Relaxed surfaces of Ni17Sn4Se4Cu (P4mm)

Miller indices refer to the conventional cell with roughly a = 3.7 Å, c = 26.1 Å. A slab's termination, or an adsorbate's site, needn't be the most stable one. Unless it was free, the lattice is the bulk crystal's, which may come from another functional.

A (001) slab (1 Cu, 17 Ni, 4 Se and 4 Sn atoms, net moment 0.8 μB), relaxed in r2SCAN with the first 15 atoms held:
26
Lattice="3.7022 0 0 0 3.7022 0 0 0 37.6921" pbc="T T F"
Ni 1.851 0 12.201
Ni 0 1.851 12.201
Ni 0 0 13.988
Sn 1.851 1.851 14.069
Ni 1.851 0 15.893
Ni 0 1.851 15.893
Se 0 0 17.403
Ni 1.851 1.851 17.717
Se 1.851 1.851 19.993
Ni 1.851 0 21.386
Ni 0 1.851 21.386
Sn 0 0 23.218
Ni 1.851 1.851 23.262
Ni 1.851 0 25.065
Ni 0 1.851 25.065
Se 0 0 7.129
Ni 1.851 0 8.525
Ni 0 1.851 8.525
Ni 0 0 10.392
Sn 1.851 1.851 10.362
Sn 0 0 26.898
Ni 1.851 1.851 26.886
Ni 1.851 0 28.724
Ni 0 1.851 28.724
Cu 0 0 30.363
Se 1.851 1.851 30.364

A (101) slab (3 Cu, 51 Ni, 12 Se and 12 Sn atoms, net moment 1.1 μB), relaxed in r2SCAN with the first 26 atoms held:
78
Lattice="3.7022 0 0 0 26.0588 0 0 0 24.708" pbc="T T F"
Ni 1.851 8.548 10.805
Ni 0 21.615 10.81
Sn 0 10.361 11.065
Sn 1.851 23.437 11.072
Ni 1.851 12.189 11.327
Ni 0 25.251 11.332
Sn 1.851 1.042 11.597
Sn 0 14.018 11.59
Ni 0 2.847 11.856
Ni 1.851 15.832 11.85
Ni 1.851 4.652 12.116
Cu 0 17.621 12.107
Se 1.851 6.905 12.439
Se 0 19.979 12.445
Ni 0 8.285 12.637
Ni 1.851 21.352 12.642
Ni 1.851 10.142 12.903
Ni 0 23.19 12.906
Ni 0 11.926 13.16
Ni 1.851 24.988 13.164
Ni 0 0.698 13.418
Ni 1.851 13.713 13.416
Ni 1.851 2.584 13.689
Ni 0 15.569 13.682
Se 0 4.079 13.903
Se 1.851 17.056 13.896
Sn 0 11.027 7.291
Ni 0 22.411 7.344
Sn 1.851 24.094 7.299
Ni 1.851 9.332 7.365
Sn 1.851 1.62 7.815
Ni 1.851 12.75 7.835
Sn 0 14.594 7.776
Ni 0 25.816 7.848
Ni 1.851 16.25 8.314
Ni 0 3.299 8.427
Cu 0 18.055 8.436
Se 1.851 7.438 8.698
Se 0 20.518 8.66
Ni 1.851 5.157 8.906
Ni 0 8.842 8.959
Ni 1.851 21.908 8.957
Ni 1.851 10.734 9.298
Ni 0 23.789 9.299
Ni 0 12.488 9.507
Ni 1.851 25.543 9.513
Ni 0 1.23 9.782
Ni 1.851 14.236 9.772
Ni 0 16.08 10.034
Ni 1.851 3.027 10.06
Se 1.851 17.611 10.173
Se 0 4.66 10.315
Ni 1.851 7.951 14.493
Ni 0 21.018 14.515
Sn 0 9.807 14.703
Sn 1.851 22.863 14.714
Ni 1.851 11.66 14.963
Ni 0 24.71 14.972
Sn 1.851 0.503 15.207
Sn 0 13.504 15.238
Ni 0 2.329 15.484
Ni 1.851 15.414 15.536
Cu 0 17.226 15.82
Ni 1.851 4.134 16.105
Ni 0 7.803 16.254
Ni 1.851 20.884 16.291
Se 1.851 6.502 16.362
Ni 1.851 9.646 16.433
Se 0 19.575 16.389
Ni 0 22.714 16.456
Ni 0 11.404 16.683
Ni 1.851 24.478 16.686
Ni 0 0.122 16.944
Ni 1.851 13.129 16.98
Ni 0 15.162 17.131
Ni 1.851 1.912 17.259
Se 0 3.285 17.636
Se 1.851 14.963 18.353

A (103) slab (4 Cu, 68 Ni, 16 Se and 16 Sn atoms, net moment 0.4 μB), relaxed in r2SCAN with the first 50 atoms held:
104
Lattice="3.7022 0 0 0 28.084 0 0 0 29.3142" pbc="T T F"
Ni 1.851 5.491 11.499
Ni 0 19.568 11.514
Ni 1.851 1.389 11.748
Cu 0 15.374 11.723
Ni 1.851 11.26 11.967
Ni 0 25.316 11.973
Sn 0 7.173 12.223
Sn 1.851 21.259 12.242
Se 1.851 3.479 12.648
Ni 0 12.983 12.709
Se 0 17.562 12.665
Ni 1.851 27.066 12.727
Ni 1.851 8.87 12.954
Ni 0 22.942 12.967
Ni 0 4.759 13.199
Ni 1.851 18.836 13.214
Se 0 0.369 13.324
Se 1.851 14.362 13.303
Sn 0 10.567 13.684
Sn 1.851 24.659 13.706
Ni 1.851 6.482 13.941
Ni 0 20.542 13.948
Ni 1.851 12.251 14.409
Ni 0 26.333 14.427
Ni 0 8.138 14.654
Ni 1.851 22.21 14.667
Ni 1.851 4.027 14.899
Ni 0 18.104 14.914
Cu 0 13.91 15.124
Ni 1.851 28.009 15.148
Ni 1.851 9.796 15.368
Ni 0 23.852 15.374
Sn 0 5.709 15.623
Sn 1.851 19.795 15.642
Se 1.851 2.015 16.048
Ni 0 11.518 16.109
Se 0 16.098 16.066
Ni 1.851 25.601 16.127
Ni 1.851 7.406 16.354
Ni 0 21.478 16.367
Ni 0 3.295 16.599
Ni 1.851 17.372 16.614
Se 1.851 12.897 16.703
Se 0 26.988 16.724
Sn 0 9.103 17.085
Sn 1.851 23.195 17.106
Ni 1.851 5.018 17.341
Ni 0 19.078 17.349
Ni 1.851 10.786 17.809
Ni 0 24.869 17.827
Ni 1.851 9.932 7.325
Ni 0 11.198 8.013
Ni 1.851 7.144 8.236
Se 1.851 15.085 8.407
Ni 0 21.166 8.386
Ni 1.851 12.708 8.647
Sn 0 8.713 8.659
Sn 1.851 22.808 8.756
Se 0 1.687 9.021
Se 1.851 5.056 9.143
Se 0 19.006 9.225
Ni 0 14.354 9.476
Cu 0 16.689 9.47
Ni 1.851 0.484 9.637
Ni 1.851 10.348 9.632
Ni 0 24.302 9.748
Ni 0 6.301 9.782
Ni 1.851 20.295 9.826
Ni 1.851 2.902 9.944
Sn 1.851 26.114 10.175
Sn 0 12.025 10.35
Ni 1.851 7.991 10.564
Ni 0 22.009 10.621
Ni 0 27.789 11.036
Ni 1.851 13.761 11.057
Ni 0 9.583 11.237
Ni 1.851 23.679 11.283
Ni 0 6.669 18.029
Ni 1.851 20.765 18.106
Ni 1.851 2.617 18.263
Ni 0 16.56 18.33
Ni 1.851 26.56 18.646
Ni 1.851 8.32 18.685
Cu 0 12.479 18.691
Ni 0 22.373 18.774
Sn 1.851 18.28 18.968
Sn 0 4.263 19.155
Ni 0 10.007 19.51
Ni 1.851 24.13 19.493
Se 1.851 0.582 19.603
Ni 0 1.786 19.569
Ni 1.851 6.05 19.577
Ni 0 20.033 19.679
Se 0 14.683 19.761
Ni 1.851 15.976 20.017
Se 0 25.514 20.092
Se 1.851 11.279 20.192
Sn 0 7.492 20.58
Ni 0 17.696 20.634
Sn 1.851 21.74 20.71
Ni 1.851 9.1 20.932
Ni 0 23.385 20.986
Ni 1.851 19.211 21.263
Ni 0 20.446 21.969

A (102) slab (3 Cu, 51 Ni, 12 Se and 12 Sn atoms, net moment 1.3 μB), relaxed in r2SCAN with the first 32 atoms held:
78
Lattice="3.7022 0 0 0 26.8362 0 0 0 26.4725" pbc="T T F"
Sn 0 9.55 11.204
Ni 0 23.029 11.221
Se 1.851 16.817 11.364
Ni 1.851 3.752 11.465
Ni 1.851 11.325 11.713
Ni 1.851 24.775 11.723
Se 1.851 5.939 12.093
Sn 0 13.101 12.223
Ni 0 26.493 12.216
Ni 0 7.279 12.478
Ni 0 20.733 12.488
Ni 1.851 1.488 12.741
Ni 1.851 14.863 12.729
Ni 1.851 9.082 12.995
Sn 1.851 22.503 12.996
Se 0 2.939 13.158
Cu 0 16.6 13.227
Ni 0 10.815 13.493
Ni 0 24.265 13.502
Se 0 18.89 13.885
Ni 1.851 12.55 13.991
Sn 1.851 26.061 14.017
Ni 1.851 6.768 14.257
Ni 1.851 20.223 14.267
Ni 0 0.977 14.52
Ni 0 14.352 14.508
Sn 0 8.528 14.762
Ni 0 22.008 14.78
Se 1.851 15.796 14.922
Ni 1.851 2.73 15.024
Ni 1.851 10.304 15.272
Ni 1.851 23.754 15.281
Ni 1.851 9.205 7.343
Sn 0 10.848 7.513
Se 1.851 7.115 8.334
Ni 1.851 12.411 8.335
Sn 0 14.23 8.513
Se 0 3.797 8.761
Ni 0 8.453 8.849
Ni 0 21.921 9.125
Ni 1.851 15.774 9.301
Sn 1.851 23.601 9.33
Ni 1.851 2.648 9.465
Ni 1.851 5.125 9.54
Ni 1.851 10.205 9.502
Cu 0 17.507 9.652
Ni 0 11.888 9.952
Ni 0 25.225 10.126
Se 0 19.894 10.213
Sn 1.851 0.257 10.335
Ni 1.851 13.573 10.461
Ni 1.851 7.742 10.607
Ni 1.851 21.233 10.693
Ni 0 2.024 10.956
Ni 0 15.345 10.964
Se 1.851 4.996 15.81
Sn 0 12.099 15.767
Ni 0 25.453 15.766
Ni 0 6.295 15.949
Ni 0 19.622 16.078
Ni 1.851 0.464 16.265
Ni 1.851 13.951 16.329
Ni 1.851 8.112 16.45
Sn 1.851 21.41 16.486
Se 0 1.892 16.683
Ni 0 9.835 16.939
Cu 0 15.705 16.864
Ni 0 23.239 16.958
Ni 1.851 11.5 17.453
Sn 1.851 25.06 17.743
Se 0 17.953 17.752
Ni 1.851 19.267 17.834
Ni 0 26.73 17.84
Ni 0 13.475 17.874
Ni 0 21.045 18.217
Ni 1.851 22.63 18.643
Se 1.851 13.126 19.062
Ni 0 23.956 19.171

A (100) slab (3 Cu, 51 Ni, 12 Se and 12 Sn atoms, net moment 0.5 μB), relaxed in r2SCAN with the first 26 atoms held:
78
Lattice="3.7022 0 0 0 25.7945 0 0 0 23.5354" pbc="T T F"
Sn 1.851 1.85 10.842
Ni 0 3.673 10.842
Ni 1.851 5.497 10.842
Se 1.851 7.773 10.842
Ni 0 9.167 10.842
Ni 1.851 11.043 10.842
Ni 0 12.845 10.842
Ni 1.851 14.651 10.842
Ni 0 16.526 10.842
Se 1.851 18.027 10.842
Ni 0 22.102 10.842
Sn 1.851 23.943 10.842
Ni 0 25.776 10.842
Ni 0 1.768 12.693
Ni 1.851 3.673 12.693
Se 0 5.183 12.693
Ni 1.851 9.167 12.693
Sn 0 10.998 12.693
Ni 1.851 12.845 12.693
Sn 0 14.693 12.693
Ni 1.851 16.526 12.693
Cu 0 18.333 12.693
Se 0 20.715 12.693
Ni 1.851 22.102 12.693
Ni 0 23.959 12.693
Ni 1.851 25.776 12.693
Se 1.851 17.45 6.733
Sn 1.851 1.881 7.028
Se 1.851 7.876 6.951
Sn 1.851 24.049 7.016
Ni 0 16.229 7.095
Ni 0 9.179 7.216
Ni 0 0.038 7.32
Ni 1.851 11.072 7.269
Ni 0 12.848 7.285
Ni 1.851 14.569 7.268
Ni 0 22.386 7.306
Ni 0 3.631 7.391
Ni 1.851 5.68 7.684
Cu 0 18.289 8.602
Se 0 20.709 8.89
Ni 1.851 0.007 9.002
Ni 0 1.777 9.022
Ni 1.851 3.613 9.029
Ni 1.851 9.118 8.963
Sn 0 10.971 9.006
Ni 1.851 12.835 9.022
Sn 0 14.695 9.046
Ni 1.851 16.591 8.974
Ni 1.851 22.125 8.972
Ni 0 24.035 9.038
Se 0 5.258 9.057
Sn 1.851 1.832 14.486
Ni 0 3.684 14.506
Ni 1.851 11.122 14.499
Ni 0 12.885 14.535
Ni 1.851 14.664 14.519
Ni 0 16.529 14.548
Sn 1.851 23.888 14.535
Ni 0 25.754 14.519
Se 1.851 7.784 14.641
Ni 0 9.203 14.57
Se 1.851 18.066 14.573
Ni 0 22.023 14.605
Ni 1.851 5.466 14.96
Ni 1.851 9.466 16.222
Ni 1.851 12.91 16.225
Ni 1.851 16.459 16.233
Ni 1.851 25.774 16.25
Ni 0 1.689 16.264
Cu 0 18.465 16.254
Ni 0 23.984 16.274
Ni 1.851 3.437 16.378
Ni 1.851 22.13 16.365
Sn 0 11.13 16.531
Sn 0 14.725 16.534
Se 0 4.854 16.551
Se 0 20.847 16.687

A (112) slab (4 Cu, 68 Ni, 16 Se and 16 Sn atoms, net moment 2.2 μB), relaxed in r2SCAN with the first 60 atoms held:
104
Lattice="5.2357 0 0 0 26.3205 0 0 0 28.9348" pbc="T T F"
Ni 1.309 21.4 11.54
Ni 3.927 21.4 11.54
Se 0 4.038 12.023
Se 0 17.146 12.012
Ni 2.618 4.346 12.085
Cu 2.618 17.446 12.073
Ni 1.309 11.808 12.264
Ni 3.927 11.808 12.264
Ni 1.309 25 12.271
Ni 3.927 25 12.271
Se 2.618 6.576 12.538
Se 2.618 19.78 12.547
Ni 1.309 2.298 13.005
Ni 3.927 2.298 13.005
Ni 1.309 15.415 12.997
Ni 3.927 15.415 12.997
Sn 0 9.737 13.18
Ni 2.618 9.78 13.189
Sn 0 22.943 13.189
Ni 2.618 22.96 13.192
Ni 2.618 0.171 13.909
Sn 0 0.251 13.926
Ni 2.618 13.317 13.906
Sn 0 13.358 13.915
Ni 1.309 7.682 14.098
Ni 3.927 7.682 14.098
Ni 1.309 20.879 14.106
Ni 3.927 20.879 14.106
Se 2.618 3.518 14.589
Se 2.618 16.626 14.578
Cu 0 16.925 14.639
Ni 0 3.825 14.651
Ni 1.309 11.287 14.83
Ni 3.927 11.287 14.83
Ni 1.309 24.48 14.837
Ni 3.927 24.48 14.837
Se 0 6.056 15.104
Se 0 19.26 15.113
Ni 1.309 1.777 15.571
Ni 3.927 1.777 15.571
Ni 1.309 14.894 15.562
Ni 3.927 14.894 15.562
Sn 2.618 9.216 15.745
Ni 0 9.26 15.754
Ni 0 22.439 15.758
Sn 2.618 22.423 15.755
Ni 0 12.796 16.472
Sn 2.618 12.837 16.48
Ni 0 25.97 16.475
Sn 2.618 26.051 16.491
Ni 1.309 7.161 16.664
Ni 3.927 7.161 16.664
Ni 1.309 20.359 16.671
Ni 3.927 20.359 16.671
Se 0 16.105 17.144
Se 0 2.997 17.154
Ni 2.618 3.304 17.217
Cu 2.618 16.404 17.204
Ni 1.309 10.766 17.395
Ni 3.927 10.766 17.395
Ni 1.344 26.065 7.499
Ni 3.891 26.065 7.499
Sn 0 23.892 7.807
Ni 2.618 24.103 8.175
Sn 0 1.586 8.716
Ni 2.618 1.245 8.918
Ni 1.326 22.08 8.985
Ni 3.91 22.08 8.985
Se 2.618 17.373 9.343
Cu 0 17.939 9.634
Se 0 20.375 9.819
Ni 1.24 25.542 9.759
Ni 3.996 25.542 9.759
Ni 1.35 2.785 10.531
Ni 3.886 2.785 10.531
Ni 1.293 15.877 10.518
Ni 3.943 15.877 10.518
Ni 0 23.524 10.636
Sn 2.618 23.464 10.649
Sn 2.618 13.733 11.187
Ni 0 0.716 11.354
Sn 2.618 0.747 11.397
Ni 0 13.879 11.425
Se 2.618 5.566 17.691
Se 2.618 18.832 17.757
Ni 1.256 1.211 18.037
Ni 3.979 1.211 18.037
Ni 1.321 14.34 18.053
Ni 3.915 14.34 18.053
Sn 0 8.698 18.283
Ni 2.618 8.735 18.341
Ni 2.618 12.282 18.946
Sn 0 12.475 19.249
Ni 1.327 6.694 19.256
Ni 3.908 6.694 19.256
Se 2.618 2.356 19.527
Ni 0 2.891 19.508
Ni 1.318 10.331 19.81
Ni 3.918 10.331 19.81
Se 0 5.046 20.438
Ni 0 8.353 20.783
Sn 2.618 8.614 21.119
Ni 1.394 6.457 21.597
Ni 3.842 6.457 21.597

A (111) slab (4 Cu, 68 Ni, 16 Se and 16 Sn atoms, net moment 4.8 μB), relaxed in r2SCAN with the first 41 atoms held:
104
Lattice="5.2357 0 0 2.6178 25.927 0 0 0 24.5081" pbc="T T F"
Ni 3.927 15.781 10.298
Ni 6.545 15.781 10.298
Se 2.618 4.364 10.455
Ni 5.236 4.676 10.486
Se 5.236 6.941 10.716
Ni 3.927 21.328 10.861
Ni 6.545 21.328 10.861
Sn 2.618 10.149 11.042
Ni 5.236 10.193 11.046
Ni 3.927 24.983 11.232
Ni 6.545 24.983 11.232
Sn 2.618 13.825 11.415
Ni 5.236 13.783 11.411
Ni 1.309 2.729 11.605
Ni 3.927 2.729 11.605
Se 5.236 17.142 11.752
Cu 2.618 17.446 11.782
Se 2.618 19.816 12.023
Ni 1.309 8.195 12.159
Ni 3.927 8.195 12.159
Sn 5.236 23.027 12.349
Ni 2.618 23.044 12.351
Ni 1.309 11.855 12.531
Ni 3.927 11.855 12.531
Ni 5.236 0.702 12.714
Sn 2.618 0.783 12.723
Ni 3.927 15.516 12.902
Ni 6.545 15.516 12.902
Se 5.236 4.1 13.059
Ni 2.618 4.412 13.091
Se 2.618 6.676 13.321
Ni 3.927 21.064 13.465
Ni 6.545 21.064 13.465
Sn 5.236 9.885 13.646
Ni 2.618 9.929 13.651
Ni 3.927 24.719 13.836
Ni 6.545 24.719 13.836
Ni 2.618 13.519 14.015
Sn 5.236 13.561 14.019
Ni 1.309 2.465 14.209
Ni 3.927 2.465 14.209
Sn 5.236 23.544 7.048
Ni 2.618 23.64 7.266
Sn 2.618 1.276 7.442
Ni 1.427 12.238 7.588
Ni 3.809 12.238 7.588
Ni 5.236 1.203 7.651
Ni 3.926 15.969 7.886
Ni 6.545 15.969 7.886
Se 5.236 4.602 8.046
Se 2.618 7.464 7.951
Ni 2.618 5.157 8.263
Sn 5.236 10.261 8.285
Ni 3.889 21.744 8.268
Ni 6.582 21.744 8.268
Ni 2.618 10.338 8.521
Ni 3.955 25.249 8.616
Ni 6.517 25.249 8.616
Sn 5.236 14.015 8.702
Ni 2.618 14.015 8.818
Se 2.618 17.488 8.949
Ni 1.333 2.935 8.977
Ni 3.903 2.935 8.977
Cu 5.236 17.753 9.069
Se 5.236 20.168 9.252
Ni 1.303 8.455 9.546
Ni 3.933 8.455 9.546
Sn 2.618 23.3 9.79
Ni 5.236 23.367 9.787
Ni 1.282 12.086 9.964
Ni 3.954 12.086 9.964
Ni 2.618 0.975 10.108
Sn 5.236 1.029 10.153
Se 2.618 16.865 14.376
Cu 5.236 17.114 14.492
Se 5.236 19.502 14.582
Ni 1.321 7.935 14.77
Ni 3.915 7.935 14.77
Ni 5.236 22.669 14.957
Ni 1.305 11.626 15.145
Ni 3.931 11.626 15.145
Sn 2.618 22.658 15.089
Ni 2.618 0.481 15.335
Sn 5.236 0.46 15.458
Ni 3.891 15.269 15.53
Ni 6.58 15.269 15.53
Ni 5.236 4.15 15.602
Se 2.618 3.947 15.655
Ni 3.933 20.657 16.018
Ni 6.539 20.657 16.018
Se 5.236 6.394 16.08
Ni 5.236 9.707 16.163
Ni 4.054 24.424 16.193
Ni 6.417 24.424 16.193
Sn 2.618 9.826 16.364
Ni 1.315 2.275 16.586
Ni 3.92 2.275 16.586
Ni 5.236 13.418 16.578
Sn 2.618 13.253 16.697
Cu 2.618 17.11 16.812
Ni 1.355 7.842 17.173
Ni 3.881 7.842 17.173
Se 5.236 15.668 17.361
Se 2.618 19.371 17.366

A (110) slab (4 Cu, 68 Ni, 16 Se and 16 Sn atoms, net moment 2.7 μB), relaxed in r2SCAN with the first 52 atoms held:
104
Lattice="5.2357 0 0 0 25.7945 0 0 0 28.6781" pbc="T T F"
Ni 1.309 3.673 12.376
Ni 3.927 3.673 12.376
Ni 1.309 9.167 12.376
Ni 3.927 9.167 12.376
Ni 1.309 12.845 12.376
Ni 3.927 12.845 12.376
Ni 1.309 16.526 12.376
Ni 3.927 16.526 12.376
Ni 1.309 22.102 12.376
Ni 3.927 22.102 12.376
Ni 1.309 25.776 12.376
Ni 3.927 25.776 12.376
Ni 2.618 1.768 13.685
Sn 0 1.85 13.685
Se 2.618 5.183 13.685
Ni 0 5.497 13.685
Se 0 7.773 13.685
Ni 0 11.043 13.685
Sn 2.618 10.998 13.685
Ni 0 14.651 13.685
Sn 2.618 14.693 13.685
Se 0 18.027 13.685
Cu 2.618 18.333 13.685
Se 2.618 20.715 13.685
Sn 0 23.943 13.685
Ni 2.618 23.959 13.685
Ni 1.309 3.673 14.994
Ni 3.927 3.673 14.994
Ni 1.309 9.167 14.994
Ni 3.927 9.167 14.994
Ni 1.309 12.845 14.994
Ni 3.927 12.845 14.994
Ni 1.309 16.526 14.994
Ni 3.927 16.526 14.994
Ni 1.309 22.102 14.994
Ni 3.927 22.102 14.994
Ni 1.309 25.776 14.994
Ni 3.927 25.776 14.994
Ni 0 1.768 16.302
Sn 2.618 1.85 16.302
Se 0 5.183 16.302
Ni 2.618 5.497 16.302
Se 2.618 7.773 16.302
Sn 0 10.998 16.302
Ni 2.618 11.043 16.302
Sn 0 14.693 16.302
Ni 2.618 14.651 16.302
Se 2.618 18.027 16.302
Cu 0 18.333 16.302
Se 0 20.715 16.302
Sn 2.618 23.943 16.302
Ni 0 23.959 16.302
Ni 1.34 0.092 7.49
Ni 3.896 0.092 7.49
Sn 0 23.812 8.218
Sn 0 2.145 8.327
Ni 2.618 24.095 8.534
Ni 2.618 1.835 8.582
Ni 1.327 22.272 9.729
Ni 3.908 22.272 9.729
Ni 1.239 0.019 9.808
Ni 3.996 0.019 9.808
Ni 1.364 3.677 9.857
Ni 3.871 3.677 9.857
Se 2.618 7.951 10.936
Se 2.618 17.746 10.933
Se 0 20.772 10.883
Se 0 5.183 11.018
Sn 0 11.077 11.033
Ni 0 1.8 11.073
Sn 2.618 1.838 11.108
Ni 0 24.008 11.067
Sn 2.618 23.95 11.09
Ni 2.618 5.602 11.177
Ni 2.618 10.961 11.193
Cu 0 18.364 11.173
Ni 1.256 3.594 17.515
Ni 3.98 3.594 17.515
Ni 1.339 22.056 17.525
Ni 3.897 22.056 17.525
Ni 1.315 9.174 17.624
Ni 3.921 9.174 17.624
Ni 1.315 12.846 17.577
Ni 3.921 12.846 17.577
Ni 1.287 16.612 17.633
Ni 3.949 16.612 17.633
Ni 0 5.463 18.634
Se 2.618 5.005 18.737
Ni 0 14.698 18.838
Sn 2.618 14.731 18.83
Ni 0 11.12 18.941
Se 0 7.728 19.024
Sn 2.618 11.108 19.04
Se 2.618 20.859 18.986
Cu 2.618 18.439 19.107
Se 0 18.015 19.176
Ni 1.305 9.258 20.053
Ni 3.931 9.258 20.053
Ni 1.244 12.975 20.115
Ni 3.991 12.975 20.115
Ni 1.343 16.451 20.2
Ni 3.892 16.451 20.2
Ni 2.618 14.682 21.377
Sn 0 14.723 21.582
